Relaxed crystal structures

In5BiSe (P6/mmm), relaxed in r2SCAN+rVV10:
{"group": "P6/mmm", "cell": {"a": 6.37, "c": 5.544}, "sites": [["In", "2c", "1/3", "2/3", 0], ["In", "3g", 0.5, 0, 0.5], ["Bi", "1b", 0, 0, 0.5], ["Se", "1a", 0, 0, 0]]}

In5BiSe (P321), relaxed in r2SCAN+rVV10:
{"group": "P321", "cell": {"a": 7.03, "c": 28.637}, "sites": [["In", "2c", 0, 0, 0.0488], ["In", "2d", "1/3", "2/3", 0.0489], ["In", "2d", "1/3", "2/3", 0.9514], ["Se", "6g", 0.3337, 0.0009, 0.0928], ["Bi", "2c", 0, 0, 0.2078], ["Bi", "2d", "1/3", "2/3", 0.197], ["Bi", "2d", "1/3", "2/3", 0.7881], ["In", "2d", "1/3", "2/3", 0.6784], ["In", "6g", 0.0516, 0.3692, 0.2701], ["In", "2c", 0, 0, 0.3292], ["In", "6g", 0.5689, -0.0648, 0.3761], ["In", "2d", "1/3", "2/3", 0.4926], ["In", "6g", 0.9545, 0.2336, 0.4443]]}

In5Se (P321), no spin, relaxed in r2SCAN+rVV10:
{"group": "P321", "cell": {"a": 6.771, "c": 24.729}, "sites": [["In", "2c", 0, 0, 0.0564], ["In", "2d", "1/3", "2/3", 0.0572], ["In", "2d", "1/3", "2/3", 0.9443], ["Se", "6g", 0.3335, 0.0012, 0.1118], ["In", "2d", "1/3", "2/3", 0.7618], ["In", "6g", 0.1771, 0.3334, 0.2375], ["In", "2c", 0, 0, 0.3453], ["In", "6g", 0.4926, -0.0004, 0.3452], ["In", "2d", "1/3", "2/3", 0.4489], ["In", "6g", 0.8336, 0.1668, 0.4488]]}

In5BiSe (P21/m), relaxed in r2SCAN+rVV10:
{"group": "P2_1/m", "cell": {"a": 7.106, "b": 4.165, "c": 53.838, "beta": 93.25}, "sites": [["Se", "2e", 0.0926, 0.25, 0.0288], ["Se", "2e", 0.5905, 0.75, 0.0285], ["In", "2e", 0.4377, 0.25, 0.0512], ["In", "2e", 0.9348, 0.75, 0.0506], ["In", "2e", 0.4599, 0.25, 0.1035], ["In", "2e", 0.9545, 0.75, 0.1025], ["Se", "2e", 0.1286, 0.25, 0.1253], ["Se", "2e", 0.6353, 0.75, 0.1266], ["Bi", "2e", 0.4272, 0.25, 0.1855], ["In", "2e", 0.8558, 0.25, 0.1742], ["In", "2e", 0.1043, 0.75, 0.2031], ["In", "2e", 0.666, 0.75, 0.2163], ["In", "2e", 0.296, 0.25, 0.2394], ["In", "2e", 0.8821, 0.25, 0.2494], ["In", "2e", 0.0893, 0.75, 0.2839], ["Bi", "2e", 0.5182, 0.75, 0.271], ["In", "2e", 0.3215, 0.25, 0.3183], ["In", "2e", 0.7589, 0.25, 0.3079], ["Bi", "2e", -0.0053, 0.75, 0.3422], ["In", "2e", 0.5442, 0.75, 0.3511], ["In", "2e", 0.3054, 0.25, 0.3813], ["In", "2e", 0.8325, 0.25, 0.3819], ["In", "2e", 0.0789, 0.75, 0.4145], ["In", "2e", 0.6039, 0.75, 0.4113], ["In", "2e", 0.392, 0.25, 0.4419], ["Bi", "2e", 0.9631, 0.25, 0.4578], ["In", "2e", 0.2223, 0.75, 0.487], ["In", "2e", 0.6338, 0.75, 0.4727]]}

In5BiSe (P21/m), relaxed in r2SCAN+rVV10:
{"group": "P2_1/m", "cell": {"a": 7.043, "b": 4.238, "c": 53.451, "beta": 96.71}, "sites": [["In", "2e", 0.2772, 0.25, 0.0262], ["In", "2e", 0.7784, 0.75, 0.0263], ["Se", "2e", 0.6353, 0.25, 0.0485], ["Se", "2e", 0.1361, 0.75, 0.0487], ["Se", "2e", 1.0257, 0.25, 0.1034], ["Se", "2e", 0.5372, 0.75, 0.1033], ["In", "2e", 0.3832, 0.25, 0.1232], ["In", "2e", 0.891, 0.75, 0.1294], ["Bi", "2e", 0.447, 0.25, 0.1784], ["In", "2e", 0.8787, 0.25, 0.1712], ["In", "2e", 0.1673, 0.75, 0.1938], ["In", "2e", 0.6768, 0.75, 0.2147], ["In", "2e", 0.0092, 0.25, 0.2317], ["In", "2e", 0.6486, 0.25, 0.261], ["In", "2e", -0.0608, 0.75, 0.2817], ["Bi", "2e", 0.3259, 0.75, 0.2534], ["In", "2e", 0.2506, 0.25, 0.3041], ["In", "2e", 0.6885, 0.25, 0.3185], ["Bi", "2e", 1.0009, 0.75, 0.3414], ["In", "2e", 0.4644, 0.75, 0.3478], ["In", "2e", 0.267, 0.25, 0.381], ["In", "2e", 0.7883, 0.25, 0.3787], ["In", "2e", 0.0422, 0.75, 0.4137], ["In", "2e", 0.5764, 0.75, 0.4093], ["In", "2e", 0.373, 0.25, 0.4407], ["Bi", "2e", 0.9489, 0.25, 0.4576], ["In", "2e", 0.2204, 0.75, 0.4867], ["In", "2e", 0.6273, 0.75, 0.4718]]}

In5BiSe (Pm), relaxed in r2SCAN+rVV10:
{"group": "Pm", "cell": {"a": 7.058, "b": 4.161, "c": 67.828, "beta": 94.74}, "sites": [["Se", "1a", 0.09, 0, 0.0232], ["Se", "1b", 0.5879, 0.5, 0.023], ["In", "1a", 0.4403, 0, 0.041], ["In", "1b", 0.9375, 0.5, 0.0406], ["In", "1a", 0.4736, 0, 0.0825], ["In", "1b", 0.9681, 0.5, 0.0818], ["Se", "1a", 0.1466, 0, 0.1002], ["Se", "1b", 0.6528, 0.5, 0.1012], ["Bi", "1a", 0.4579, 0, 0.1483], ["In", "1a", 0.8863, 0, 0.1389], ["In", "1b", 0.1367, 0.5, 0.1625], ["In", "1b", 0.7021, 0.5, 0.1729], ["In", "1a", 0.3359, 0, 0.1913], ["In", "1a", 0.9221, 0, 0.1998], ["In", "1b", 0.137, 0.5, 0.2272], ["Bi", "1b", 0.5666, 0.5, 0.2167], ["In", "1a", 0.3766, 0, 0.2546], ["In", "1a", 0.8129, 0, 0.2468], ["Bi", "1b", 1.0605, 0.5, 0.274], ["In", "1b", 0.6053, 0.5, 0.2813], ["In", "1a", 0.3731, 0, 0.3053], ["In", "1a", 0.8986, 0, 0.3056], ["In", "1b", 0.1567, 0.5, 0.3317], ["In", "1b", 0.6801, 0.5, 0.33], ["In", "1a", 0.4684, 0, 0.3542], ["Bi", "1a", 1.0365, 0, 0.3655], ["In", "1b", 0.2889, 0.5, 0.3906], ["In", "1b", 0.706, 0.5, 0.3799], ["In", "1a", 0.8772, 0, 0.4106], ["In", "1a", 0.4621, 0, 0.4205], ["Bi", "1b", 1.124, 0.5, 0.4352], ["In", "1b", 0.6821, 0.5, 0.4468], ["In", "1a", 0.9226, 0, 0.4724], ["In", "1a", 0.3562, 0, 0.4666], ["In", "1b", 0.6002, 0.5, 0.4918], ["Bi", "1b", 0.1599, 0.5, 0.5032], ["In", "1a", 0.8173, 0, 0.5183], ["In", "1a", 0.4016, 0, 0.5281], ["In", "1b", -0.0059, 0.5, 0.5479], ["In", "1b", 0.5753, 0.5, 0.5585], ["Bi", "1a", 0.244, 0, 0.573], ["In", "1a", 0.8048, 0, 0.5848], ["In", "1b", 0.1129, 0.5, 0.6068], ["In", "1b", 0.5732, 0.5, 0.6084], ["In", "1a", 0.8862, 0, 0.6328], ["In", "1a", 0.36, 0, 0.6346], ["In", "1b", 0.6649, 0.5, 0.6569], ["Bi", "1b", 0.1763, 0.5, 0.6651], ["In", "1a", 0.4602, 0, 0.686], ["In", "1a", 0.8905, 0, 0.6859], ["In", "1b", 0.0783, 0.5, 0.7144], ["In", "1a", 0.3837, 0, 0.7283], ["Bi", "1b", 0.7088, 0.5, 0.7384], ["In", "1a", 0.0252, 0, 0.7542], ["In", "1b", 0.3488, 0.5, 0.7654], ["In", "1b", 0.8341, 0.5, 0.7839], ["Bi", "1a", 0.5493, 0, 0.7968], ["In", "1a", 0.1187, 0, 0.8018], ["In", "1b", 0.1082, 0.5, 0.8352], ["In", "1a", 0.613, 0, 0.8401], ["Se", "1a", -0.0366, 0, 0.8558], ["Se", "1b", 0.452, 0.5, 0.8562], ["Se", "1a", 0.3336, 0, 0.9005], ["Se", "1b", 0.8332, 0.5, 0.9003], ["In", "1a", 0.0111, 0, 0.9181], ["In", "1b", 0.5121, 0.5, 0.9182], ["In", "1a", 0.0445, 0, 0.9594], ["In", "1b", 0.5449, 0.5, 0.9595], ["Se", "1a", 0.3946, 0, 0.9775], ["Se", "1b", 0.895, 0.5, 0.9775]]}

In5BiSe (P21/m), relaxed in r2SCAN+rVV10:
{"group": "P2_1/m", "cell": {"a": 10.325, "b": 4.198, "c": 9.766, "beta": 106.84}, "sites": [["In", "2e", 1.0406, 0.25, 0.1876], ["Se", "2e", 0.1606, 0.75, 0.0689], ["Bi", "2e", 0.8356, 0.25, 0.3622], ["In", "2e", 0.7389, 0.75, 0.5465], ["In", "2e", 0.6455, 0.75, 0.1978], ["In", "2e", 0.3872, 0.25, 0.1102], ["In", "2e", 0.4373, 0.75, 0.3659]]}

In5BiSe (P3), relaxed in r2SCAN+rVV10:
{"group": "P3", "cell": {"a": 6.859, "c": 44.247}, "sites": [["Se", "3d", 0.3336, -0.0004, 0], ["In", "1a", 0, 0, 0.0288], ["In", "1b", "1/3", "2/3", 0.0291], ["In", "1c", "2/3", "1/3", 0.0289], ["In", "1a", 0, 0, 0.0917], ["In", "1b", "1/3", "2/3", 0.0922], ["In", "1c", "2/3", "1/3", 0.0918], ["Se", "3d", 0.3334, 0.0007, 0.1222], ["Bi", "1a", 0, 0, 0.2078], ["In", "3d", 0.5036, 0.0075, 0.1921], ["Bi", "1b", "1/3", "2/3", 0.2508], ["In", "3d", 0.855, 0.2091, 0.2609], ["In", "1c", "2/3", "1/3", 0.3281], ["In", "3d", 0.2266, 0.3605, 0.3143], ["Bi", "1a", 0, 0, 0.3657], ["In", "3d", 0.4554, -0.0188, 0.3829], ["Bi", "1b", "1/3", "2/3", 0.4566], ["In", "3d", 0.8012, 0.1055, 0.4365], ["Bi", "1c", "2/3", "1/3", 0.4882], ["In", "3d", 0.1029, 0.3059, 0.5087], ["In", "1a", 0, 0, 0.5727], ["In", "3d", 0.5589, 0.0293, 0.5607], ["Bi", "1b", "1/3", "2/3", 0.6128], ["In", "3d", 0.8156, 0.1634, 0.6273], ["Bi", "1c", "2/3", "1/3", 0.6932], ["In", "3d", 0.1586, 0.3475, 0.6834], ["In", "1a", 0, 0, 0.7389], ["In", "3d", 0.5402, -0.0189, 0.7484], ["Bi", "1b", "1/3", "2/3", 0.8091], ["Bi", "1c", "2/3", "1/3", 0.8036], ["In", "3d", 0.2595, 0.0096, 0.8388], ["In", "3d", 0.3329, 0.0027, 0.9015], ["Se", "3d", 0.6619, -0.0023, 0.9316]]}

In3Bi (R-3), no spin, relaxed in r2SCAN+rVV10:
{"group": "R-3", "cell": {"a": 6.819, "c": 16.851}, "sites": [["In", "18f", 0.239, -0.0465, 0.1055], ["Bi", "6c", 0, 0, 0.3195]]}

In5BiSe (P3), relaxed in r2SCAN+rVV10:
{"group": "P3", "cell": {"a": 6.917, "c": 43.622}, "sites": [["Se", "3d", 0.3332, -0.0002, 0], ["In", "1a", 0, 0, 0.0289], ["In", "1b", "1/3", "2/3", 0.029], ["In", "1c", "2/3", "1/3", 0.0289], ["In", "1a", 0, 0, 0.0929], ["In", "1b", "1/3", "2/3", 0.0929], ["In", "1c", "2/3", "1/3", 0.0929], ["Se", "3d", 0.3336, 0, 0.1231], ["Bi", "1a", 0, 0, 0.2056], ["In", "3d", 0.4651, -0.0117, 0.1958], ["In", "1b", "1/3", "2/3", 0.2647], ["In", "3d", 0.7631, 0.1257, 0.2566], ["In", "1c", "2/3", "1/3", 0.3173], ["In", "3d", 0.0873, 0.2954, 0.3143], ["In", "1a", 0, 0, 0.3975], ["In", "3d", 0.5749, -0.0221, 0.3671], ["Bi", "1b", "1/3", "2/3", 0.424], ["Bi", "1c", "2/3", "1/3", 0.4173], ["In", "3d", 0.2563, -0.0108, 0.4622], ["In", "3d", 0.4236, 0.3754, 0.5083], ["Bi", "1a", 0, 0, 0.545], ["Bi", "1b", "1/3", "2/3", 0.5529], ["In", "3d", 0.9039, 0.2887, 0.5887], ["In", "3d", 0.0972, 0.7117, 0.6348], ["Bi", "1c", "2/3", "1/3", 0.6695], ["Bi", "1a", 0, 0, 0.681], ["In", "3d", 0.5688, 0.6221, 0.713], ["In", "3d", 0.7594, 0.0427, 0.7589], ["Bi", "1b", "1/3", "2/3", 0.7996], ["Bi", "1c", "2/3", "1/3", 0.8063], ["In", "3d", 0.2468, -0.0201, 0.837], ["In", "3d", 0.3307, -0.0023, 0.9007], ["Se", "3d", 0.6646, 0.0023, 0.9307]]}

In5BiSe (C2/m), relaxed in r2SCAN+rVV10:
{"group": "C2/m", "cell": {"a": 6.953, "b": 4.013, "c": 144.768, "beta": 90.02}, "sites": [["Se", "4i", 0.332, 0, 0.0108], ["In", "4i", 0.6653, 0, 0.0196], ["In", "4i", 0.6649, 0, 0.0389], ["Se", "4i", 0.3316, 0, 0.0476], ["Se", "4i", 0.662, 0, 0.0693], ["In", "4i", 0.3287, 0, 0.0781], ["In", "4i", 0.328, 0, 0.0973], ["Se", "4i", 0.6614, 0, 0.1061], ["Se", "4i", 0.3266, 0, 0.1276], ["In", "4i", 0.66, 0, 0.1364], ["Bi", "4i", 0.6592, 0, 0.1564], ["In", "4i", 0.3261, 0, 0.1698], ["In", "4i", -0.0071, 0, 0.1836], ["In", "4i", 0.6598, 0, 0.1975], ["In", "4i", 0.3266, 0, 0.2114], ["Bi", "4i", -0.0065, 0, 0.2257], ["In", "4i", 0.6604, 0, 0.24], ["In", "4i", 0.3273, 0, 0.2539], ["In", "4i", -0.0057, 0, 0.2679], ["In", "4i", 0.6613, 0, 0.2819], ["In", "4i", 0.3283, 0, 0.2958], ["Bi", "4i", -0.0048, 0, 0.3101], ["In", "4i", 0.6622, 0, 0.3244], ["In", "4i", 0.3292, 0, 0.3383], ["In", "4i", 0.9962, 0, 0.3524], ["In", "4i", 0.6632, 0, 0.3662], ["Bi", "4i", 0.3302, 0, 0.3805], ["In", "4i", -0.0029, 0, 0.3948], ["In", "4i", 0.6642, 0, 0.4087], ["In", "4i", 0.3313, 0, 0.4227], ["In", "4i", 0.9983, 0, 0.4367], ["In", "4i", 0.6654, 0, 0.4505], ["Bi", "4i", 0.3324, 0, 0.4648], ["In", "4i", -0.0006, 0, 0.4791], ["In", "4i", 0.6665, 0, 0.493]]}

In5BiSe (P-3m1), relaxed in r2SCAN+rVV10:
{"group": "P-3m1", "cell": {"a": 4.008, "c": 29.37}, "sites": [["Se", "2d", "1/3", "2/3", 0.0512], ["In", "2c", 0, 0, 0.0946], ["Bi", "2c", 0, 0, 0.1936], ["In", "2d", "1/3", "2/3", 0.74], ["In", "2d", "1/3", "2/3", 0.3279], ["In", "2c", 0, 0, 0.3963], ["In", "2d", "1/3", "2/3", 0.5347]]}

In5BiSe (P-3m1), relaxed in r2SCAN+rVV10:
{"group": "P-3m1", "cell": {"a": 4.129, "c": 28.241}, "sites": [["Se", "2d", "1/3", "2/3", 0.0522], ["In", "2c", 0, 0, 0.095], ["In", "2c", 0, 0, 0.1941], ["Bi", "2d", "1/3", "2/3", 0.7443], ["In", "2d", "1/3", "2/3", 0.3317], ["In", "2c", 0, 0, 0.3997], ["In", "2d", "1/3", "2/3", 0.5336]]}

In5BiSe (P3m1), relaxed in r2SCAN+rVV10:
{"group": "P3m1", "cell": {"a": 4.042, "c": 157.498}, "sites": [["In", "1a", 0, 0, 0], ["Bi", "1b", "1/3", "2/3", 0.0114], ["In", "1c", "2/3", "1/3", 0.0253], ["In", "1a", 0, 0, 0.0378], ["In", "1b", "1/3", "2/3", 0.0505], ["In", "1c", "2/3", "1/3", 0.0631], ["Bi", "1a", 0, 0, 0.0759], ["In", "1b", "1/3", "2/3", 0.0889], ["In", "1c", "2/3", "1/3", 0.1015], ["In", "1a", 0, 0, 0.1143], ["In", "1b", "1/3", "2/3", 0.1269], ["Bi", "1c", "2/3", "1/3", 0.1398], ["In", "1a", 0, 0, 0.1528], ["In", "1b", "1/3", "2/3", 0.1654], ["In", "1c", "2/3", "1/3", 0.1782], ["In", "1a", 0, 0, 0.1908], ["Bi", "1b", "1/3", "2/3", 0.2037], ["In", "1c", "2/3", "1/3", 0.2165], ["In", "1a", 0, 0, 0.2292], ["In", "1b", "1/3", "2/3", 0.2419], ["In", "1c", "2/3", "1/3", 0.2546], ["In", "1a", 0, 0, 0.2672], ["Bi", "1b", "1/3", "2/3", 0.2801], ["In", "1c", "2/3", "1/3", 0.2929], ["In", "1a", 0, 0, 0.3056], ["In", "1b", "1/3", "2/3", 0.3184], ["In", "1c", "2/3", "1/3", 0.331], ["Bi", "1a", 0, 0, 0.3439], ["In", "1b", "1/3", "2/3", 0.3568], ["In", "1c", "2/3", "1/3", 0.3695], ["In", "1a", 0, 0, 0.3822], ["In", "1b", "1/3", "2/3", 0.3949], ["Bi", "1c", "2/3", "1/3", 0.4078], ["In", "1a", 0, 0, 0.4207], ["In", "1b", "1/3", "2/3", 0.4333], ["In", "1c", "2/3", "1/3", 0.446], ["In", "1a", 0, 0, 0.4587], ["In", "1b", "1/3", "2/3", 0.4713], ["Bi", "1c", "2/3", "1/3", 0.4842], ["In", "1a", 0, 0, 0.497], ["In", "1b", "1/3", "2/3", 0.5097], ["In", "1c", "2/3", "1/3", 0.5225], ["In", "1a", 0, 0, 0.5352], ["Bi", "1b", "1/3", "2/3", 0.548], ["In", "1c", "2/3", "1/3", 0.561], ["In", "1a", 0, 0, 0.5737], ["In", "1b", "1/3", "2/3", 0.5864], ["In", "1c", "2/3", "1/3", 0.599], ["Bi", "1a", 0, 0, 0.6119], ["In", "1b", "1/3", "2/3", 0.6248], ["In", "1c", "2/3", "1/3", 0.6375], ["In", "1a", 0, 0, 0.6502], ["In", "1b", "1/3", "2/3", 0.6629], ["Bi", "1c", "2/3", "1/3", 0.6753], ["In", "1a", 0, 0, 0.6893], ["Se", "1b", "1/3", "2/3", 0.7079], ["In", "1c", "2/3", "1/3", 0.716], ["In", "1c", "2/3", "1/3", 0.7337], ["Se", "1b", "1/3", "2/3", 0.7416], ["Se", "1c", "2/3", "1/3", 0.7612], ["In", "1a", 0, 0, 0.7692], ["In", "1a", 0, 0, 0.7869], ["Se", "1c", "2/3", "1/3", 0.7948], ["Se", "1a", 0, 0, 0.8144], ["In", "1b", "1/3", "2/3", 0.8224], ["In", "1b", "1/3", "2/3", 0.8401], ["Se", "1a", 0, 0, 0.8481], ["Se", "1b", "1/3", "2/3", 0.8676], ["In", "1c", "2/3", "1/3", 0.8756], ["In", "1c", "2/3", "1/3", 0.8933], ["Se", "1b", "1/3", "2/3", 0.9013], ["Se", "1c", "2/3", "1/3", 0.9211], ["In", "1b", "1/3", "2/3", 0.9291], ["In", "1b", "1/3", "2/3", 0.9468], ["Se", "1c", "2/3", "1/3", 0.9548], ["Se", "1b", "1/3", "2/3", 0.9743], ["In", "1a", 0, 0, 0.9823]]}

In5BiSe (P1), relaxed in r2SCAN+rVV10:
{"group": "P1", "cell": {"a": 6.94, "b": 6.89, "c": 43.526, "alpha": 89.58, "beta": 87.58, "gamma": 119.65}, "sites": [["Se", "1a", 0.333, 0, 0], ["Se", "1a", 0.0014, 0.3327, 0.0004], ["Se", "1a", 0.6688, 0.668, -0.0005], ["In", "1a", -0.0118, -0.0105, 0.0293], ["In", "1a", 0.3254, 0.6597, 0.0288], ["In", "1a", 0.6556, 0.3262, 0.0287], ["In", "1a", -0.0377, -0.0278, 0.0935], ["In", "1a", 0.3038, 0.6463, 0.0929], ["In", "1a", 0.6303, 0.3126, 0.0929], ["Se", "1a", 0.2894, -0.0282, 0.1234], ["Se", "1a", -0.0448, 0.3065, 0.1225], ["Se", "1a", 0.6189, 0.6356, 0.1244], ["Bi", "1a", -0.0213, -0.0349, 0.201], ["In", "1a", 0.5211, 0.9393, 0.1877], ["In", "1a", 0.1263, 0.4623, 0.1924], ["In", "1a", 0.6823, 0.429, 0.2044], ["In", "1a", 0.4136, 0.5451, 0.2483], ["In", "1a", 0.7608, 0.0154, 0.2598], ["In", "1a", 0.9428, 0.5121, 0.2648], ["In", "1a", 0.3156, 0.0209, 0.251], ["In", "1a", 0.6481, 0.1692, 0.324], ["In", "1a", 0.1678, 0.2425, 0.303], ["In", "1a", 0.6525, 0.6193, 0.3093], ["In", "1a", 0.1777, 0.8051, 0.3194], ["In", "1a", 0.1942, -0.0698, 0.3974], ["In", "1a", 0.8643, 0.9498, 0.3575], ["In", "1a", 0.1497, 0.4676, 0.3649], ["In", "1a", 0.5358, 0.4007, 0.3777], ["Bi", "1a", 0.5598, 0.8169, 0.4161], ["Bi", "1a", 0.8746, 0.4371, 0.4234], ["In", "1a", 0.4388, 1.0856, 0.4643], ["In", "1a", 0.2461, 0.409, 0.46], ["In", "1a", 0.9186, 0.8715, 0.4608], ["In", "1a", 0.6201, 0.4932, 0.5081], ["In", "1a", 0.8204, 0.1649, 0.5075], ["In", "1a", 1.1331, 0.6805, 0.5085], ["Bi", "1a", 0.1794, 0.1088, 0.5435], ["Bi", "1a", 0.5071, 0.7759, 0.5519], ["In", "1a", 1.0654, 0.3865, 0.5882], ["In", "1a", 0.868, 0.7114, 0.5876], ["In", "1a", 0.5461, 0.1946, 0.5882], ["In", "1a", 0.2371, 0.7987, 0.6338], ["In", "1a", 0.4305, 0.4721, 0.6347], ["In", "1a", 0.7536, 0.9873, 0.6342], ["Bi", "1a", 0.7954, 0.4119, 0.6692], ["Bi", "1a", 0.1219, 0.0753, 0.6801], ["In", "1a", 0.6782, 0.6881, 0.7129], ["In", "1a", 0.4882, 1.0147, 0.7122], ["In", "1a", 0.1648, 0.5003, 0.7125], ["In", "1a", 0.8518, 0.1007, 0.7581], ["In", "1a", 1.0516, 0.7759, 0.7585], ["In", "1a", 0.3741, 0.296, 0.7587], ["Bi", "1a", 0.4093, 0.7154, 0.7993], ["Bi", "1a", 0.7428, 0.3811, 0.8058], ["In", "1a", 0.3114, 1.0225, 0.8367], ["In", "1a", 0.0836, 0.3071, 0.8366], ["In", "1a", 0.7959, 0.7954, 0.8364], ["In", "1a", 0.3698, 1.0238, 0.9006], ["In", "1a", 0.0412, 0.3589, 0.9005], ["In", "1a", 0.7065, 0.6955, 0.9004], ["Se", "1a", 0.6928, 0.0227, 0.9306], ["Se", "1a", 1.0255, 0.6825, 0.9306], ["Se", "1a", 0.3657, 0.3564, 0.9305]]}

In5BiSe (P-1), relaxed in r2SCAN+rVV10:
{"group": "P-1", "cell": {"a": 6.215, "b": 9.428, "c": 13.221, "alpha": 98.22, "beta": 90.22, "gamma": 90.1}, "sites": [["In", "2i", 0.0031, 0.1442, 0.4683], ["In", "2i", 0.2125, 0.7238, 0.8269], ["In", "2i", 0.2436, 0.9879, 0.2403], ["In", "2i", 0.2502, 0.5961, 0.5963], ["In", "2i", 0.2511, 0.3015, 0.6636], ["In", "2i", 0.2482, 0.7045, 0.3435], ["In", "2i", 0.2513, 0.394, 0.3821], ["In", "2i", 0.2505, 0.5734, 0.1177], ["In", "2i", 0.2722, 0.1344, 0.9672], ["In", "2i", 0.4959, 0.1447, 0.4686], ["Bi", "2i", 0.2503, 0.429, 0.8867], ["Bi", "2i", 0.2563, 0.9987, 0.7334], ["Se", "2i", 0.2449, 0.268, 0.1748], ["Se", "2i", 0.2539, 0.8621, 0.0292]]}

In2BiSe (P4mm), no spin, relaxed in r2SCAN+rVV10:
{"group": "P4mm", "cell": {"a": 4.255, "c": 6.124}, "sites": [["Bi", "1a", 0, 0, 0], ["In", "1a", 0, 0, 0.495], ["In", "1b", 0.5, 0.5, 0.9448], ["Se", "1b", 0.5, 0.5, 0.4926]]}

In2BiSe (R-3m), no spin, relaxed in r2SCAN+rVV10:
{"group": "R-3m", "cell": {"a": 4.209, "c": 21.386}, "sites": [["In", "6c", 0, 0, 0.2457], ["Bi", "3a", 0, 0, 0], ["Se", "3b", 0, 0, 0.5]]}

In5BiSe (P-1), relaxed in r2SCAN:
{"group": "P-1", "cell": {"a": 6.285, "b": 9.477, "c": 13.329, "alpha": 98.2, "beta": 90.25, "gamma": 90.1}, "sites": [["In", "2i", 0.0028, 0.1444, 0.4685], ["In", "2i", 0.2066, 0.7249, 0.8285], ["In", "2i", 0.2422, 0.9878, 0.2393], ["In", "2i", 0.2513, 0.5965, 0.597], ["In", "2i", 0.2517, 0.3007, 0.664], ["In", "2i", 0.2475, 0.7031, 0.3441], ["In", "2i", 0.2503, 0.3922, 0.3809], ["In", "2i", 0.2508, 0.573, 0.1175], ["In", "2i", 0.2801, 0.135, 0.9667], ["In", "2i", 0.4961, 0.1451, 0.4688], ["Bi", "2i", 0.2499, 0.4294, 0.8859], ["Bi", "2i", 0.2576, 0.9974, 0.7328], ["Se", "2i", 0.2419, 0.2672, 0.1745], ["Se", "2i", 0.257, 0.8633, 0.0288]]}
